Relaxed structures: R-3m Bi(01-15) on R-3m B6P(10-11)

3 cells of Bi(01-15) on 4 of B6P(10-11), with [3-411] along [1-321]; the film is strained by +2.6% and −3.8% in the plane and +0.0% along its normal. The learned potential PET-MAD placed the film on the substrate, for up to three pairs of terminations. DFT then relaxed up to 6 Å on each side of the interface, with the rest of the substrate held and the rest of the film rigid, and the same atoms of each slab alone.

The interface (B192Bi36P32), relaxed in r2SCAN+rVV10:
260
Lattice="-1.5804 9.8099 0 -10.4682 0 0 0 0 44.8" pbc="T T F"
P -9.42 4.36 6.949
P -4.186 4.36 6.949
P -7.593 9.265 6.949
P -2.359 9.265 6.949
B -6.914 2.469 7.738
B -1.68 2.469 7.738
B -10.321 7.373 7.738
B -5.087 7.373 7.738
B -8.269 1.526 7.795
B -3.035 1.526 7.795
B -6.442 6.431 7.795
B -1.208 6.431 7.795
B -6.76 0.77 8.146
B -1.526 0.77 8.146
B -8.45 3.204 8.147
B -3.215 3.204 8.147
B -10.168 5.675 8.146
B -4.934 5.675 8.146
B -6.623 8.109 8.147
B -1.389 8.109 8.147
B -5.811 2.037 9.02
B -0.577 2.037 9.02
B -6.933 3.653 9.02
B -1.699 3.653 9.02
B -9.218 6.941 9.02
B -3.984 6.941 9.02
B -10.34 8.558 9.02
B -5.106 8.558 9.02
B -8.285 0.376 9.092
B -3.051 0.376 9.092
B -9.352 1.918 9.091
B -4.118 1.918 9.091
B -6.458 5.281 9.092
B -1.224 5.281 9.092
B -7.526 6.823 9.091
B -2.292 6.823 9.091
B -6.792 0.843 9.925
B -1.558 0.843 9.925
B -8.395 3.152 9.926
B -3.161 3.152 9.926
B -10.199 5.748 9.925
B -4.965 5.748 9.925
B -6.568 8.057 9.926
B -1.334 8.057 9.926
B -6.826 2.53 10.389
B -1.592 2.53 10.389
B -10.233 7.434 10.389
B -4.999 7.434 10.389
B -8.285 1.517 10.574
B -3.051 1.517 10.574
B -6.458 6.422 10.574
B -1.224 6.422 10.574
P -9.378 4.393 10.979
P -4.144 4.393 10.979
P -7.551 9.298 10.979
P -2.317 9.298 10.979
P -5.83 3.222 11.866
P -0.596 3.222 11.866
P -9.237 8.127 11.866
P -4.003 8.127 11.866
B -8.744 1.198 12.237
B -3.51 1.198 12.237
B -6.917 6.103 12.237
B -1.683 6.103 12.237
B -10.215 0.176 12.445
B -4.981 0.176 12.445
B -8.388 5.081 12.445
B -3.154 5.081 12.445
B -10.24 1.857 12.913
B -5.005 1.857 12.913
B -6.821 4.471 12.913
B -1.587 4.471 12.913
B -8.413 6.762 12.913
B -3.179 6.762 12.913
B -10.229 9.376 12.913
B -4.994 9.376 12.913
B -7.674 0.799 13.725
B -2.44 0.799 13.725
B -8.744 2.339 13.725
B -3.51 2.339 13.725
B -11.081 5.704 13.725
B -5.847 5.704 13.725
B -6.917 7.244 13.725
B -1.683 7.244 13.725
B -5.955 0.641 13.846
B -0.721 0.641 13.846
B -8.292 4.006 13.846
B -3.058 4.006 13.846
B -9.362 5.546 13.846
B -4.128 5.546 13.846
B -11.7 8.911 13.846
B -6.466 8.911 13.846
B -10.215 1.874 14.658
B -4.981 1.874 14.658
B -6.797 4.488 14.658
B -1.563 4.488 14.658
B -8.388 6.779 14.658
B -3.154 6.779 14.658
B -10.204 9.393 14.658
B -4.97 9.393 14.658
B -8.648 1.264 15.126
B -3.414 1.264 15.126
B -6.821 6.169 15.126
B -1.587 6.169 15.126
B -10.119 0.242 15.334
B -4.885 0.242 15.334
B -8.292 5.147 15.334
B -3.058 5.147 15.334
P -5.973 3.123 15.706
P -0.738 3.123 15.706
P -9.38 8.028 15.706
P -4.146 8.028 15.706
P -7.656 1.953 16.604
P -2.422 1.953 16.604
P -11.064 6.858 16.604
P -5.83 6.858 16.604
B -8.744 4.834 16.975
B -3.51 4.834 16.975
B -6.917 9.739 16.975
B -1.683 9.739 16.975
B -10.215 3.812 17.183
B -4.981 3.812 17.183
B -8.388 8.717 17.183
B -3.154 8.717 17.183
B -6.832 0.588 17.651
B -1.598 0.588 17.651
B -8.648 3.202 17.651
B -3.414 3.202 17.651
B -10.24 5.493 17.651
B -5.005 5.493 17.651
B -6.821 8.107 17.651
B -1.587 8.107 17.651
B -10.571 1.07 18.463
B -5.337 1.07 18.463
B -7.674 4.435 18.463
B -2.44 4.435 18.463
B -8.744 5.975 18.463
B -3.51 5.975 18.463
B -11.081 9.34 18.463
B -5.847 9.34 18.463
B -10.119 2.737 18.584
B -4.885 2.737 18.584
B -5.955 4.277 18.584
B -0.721 4.277 18.584
B -8.292 7.642 18.584
B -3.058 7.642 18.584
B -9.362 9.182 18.584
B -4.128 9.182 18.584
B -6.808 0.605 19.396
B -1.574 0.605 19.396
B -8.624 3.219 19.396
B -3.39 3.219 19.396
B -10.215 5.51 19.396
B -4.981 5.51 19.396
B -6.797 8.124 19.396
B -1.563 8.124 19.396
B -8.648 4.9 19.864
B -3.414 4.9 19.864
B -6.821 9.805 19.864
B -1.587 9.805 19.864
B -10.119 3.878 20.072
B -4.885 3.878 20.072
B -8.292 8.783 20.072
B -3.058 8.783 20.072
P -7.796 1.856 20.444
P -2.558 1.859 20.438
P -11.207 6.76 20.441
P -5.966 6.763 20.439
P -9.481 0.687 21.343
P -4.237 0.681 21.333
P -7.655 5.598 21.334
P -2.422 5.588 21.346
B -10.576 3.568 21.725
B -5.338 3.563 21.737
B -8.75 8.469 21.727
B -3.508 8.46 21.726
B -6.805 2.546 21.924
B -1.569 2.542 21.915
B -4.975 7.444 21.918
B -10.219 7.453 21.918
B -10.47 1.933 22.391
B -5.229 1.921 22.385
B -6.837 4.24 22.385
B -1.601 4.23 22.399
B -8.647 6.836 22.39
B -3.406 6.831 22.405
B -10.245 9.136 22.401
B -5.001 9.13 22.388
B -9.534 3.179 23.222
B -4.266 3.165 23.233
B -10.588 4.699 23.239
B -5.334 4.703 23.232
B -7.689 8.071 23.226
B -2.454 8.061 23.239
B -8.75 9.586 23.229
B -3.505 9.585 23.223
B -6.711 1.43 23.301
B -1.456 1.434 23.298
B -7.821 3.03 23.3
B -2.552 3.013 23.299
B -10.12 6.356 23.297
B -4.876 6.358 23.306
B -11.211 7.935 23.306
B -5.973 7.928 23.296
B -10.429 1.917 24.15
B -5.209 1.921 24.139
B -6.828 4.264 24.139
B -8.625 6.839 24.145
B -4.99 9.149 24.14
B -1.61 4.259 24.167
B -3.377 6.813 24.181
B -10.242 9.181 24.169
B -6.711 2.612 24.61
B -10.527 3.592 24.644
B -5.342 3.56 24.575
B -8.697 8.505 24.638
B -3.463 8.499 24.644
B -1.514 2.572 24.681
B -10.152 7.501 24.677
B -4.931 7.486 24.689
P -4.283 0.652 25.242
P -9.373 0.775 25.303
P -2.683 5.398 25.329
P -7.723 5.548 25.256
Bi -11.089 6.552 26.617
Bi -2.461 9.347 26.593
Bi -2.584 2.016 26.717
Bi -9.393 4.076 26.666
Bi -5.913 6.784 26.733
Bi -7.691 9.245 26.665
Bi -6.087 3.691 28.796
Bi -9.118 0.606 29.011
Bi -3.268 7.017 29.093
Bi -10.798 7.455 29.747
Bi -3.282 4.089 29.838
Bi -6.238 0.861 29.882
Bi -10.278 4.245 30.822
Bi -2.738 0.945 30.856
Bi -7.343 7.507 30.85
Bi -7.355 4.555 31.509
Bi -10.334 1.34 31.694
Bi -4.472 7.863 31.731
Bi -6.866 1.444 32.961
Bi -3.903 4.714 32.961
Bi -11.409 7.984 32.961
Bi -3.933 1.772 33.738
Bi -0.971 5.042 33.738
Bi -8.476 8.312 33.738
Bi -0.382 1.859 34.919
Bi -7.887 5.129 34.919
Bi -4.925 8.399 34.919
Bi -7.95 2.217 35.696
Bi -4.987 5.487 35.696
Bi -2.024 8.757 35.696
Bi -4.369 2.229 36.82
Bi -1.406 5.499 36.82
Bi -8.912 8.769 36.82
Bi -1.488 2.593 37.654
Bi -8.994 5.863 37.654
Bi -6.031 9.133 37.654

The strained slab of R-3m Bi(01-15) alone (Bi36), relaxed in r2SCAN+rVV10:
36
Lattice="-1.5804 9.8099 0 -10.4682 0 0 0 0 24" pbc="T T F"
Bi -4.919 0.246 6.637
Bi -1.956 3.516 6.637
Bi -9.461 6.787 6.637
Bi -2.032 0.594 7.452
Bi -9.537 3.864 7.451
Bi -6.574 7.134 7.452
Bi -8.893 0.595 8.441
Bi -5.93 3.865 8.441
Bi -2.967 7.135 8.441
Bi -6.023 0.985 9.341
Bi -3.06 4.255 9.341
Bi -10.566 7.525 9.342
Bi -2.522 1.073 10.438
Bi -10.027 4.343 10.437
Bi -7.064 7.613 10.438
Bi -10.032 1.372 11.126
Bi -7.069 4.642 11.125
Bi -4.107 7.912 11.125
Bi -6.809 1.46 12.734
Bi -3.847 4.73 12.734
Bi -11.353 8 12.734
Bi -3.877 1.788 13.511
Bi -0.914 5.058 13.511
Bi -8.42 8.328 13.511
Bi -0.325 1.876 14.692
Bi -7.831 5.146 14.692
Bi -4.869 8.416 14.692
Bi -7.894 2.233 15.469
Bi -4.931 5.503 15.469
Bi -1.968 8.773 15.469
Bi -4.313 2.246 16.593
Bi -1.35 5.516 16.593
Bi -8.856 8.786 16.593
Bi -1.432 2.61 17.427
Bi -8.938 5.88 17.427
Bi -5.975 9.149 17.427
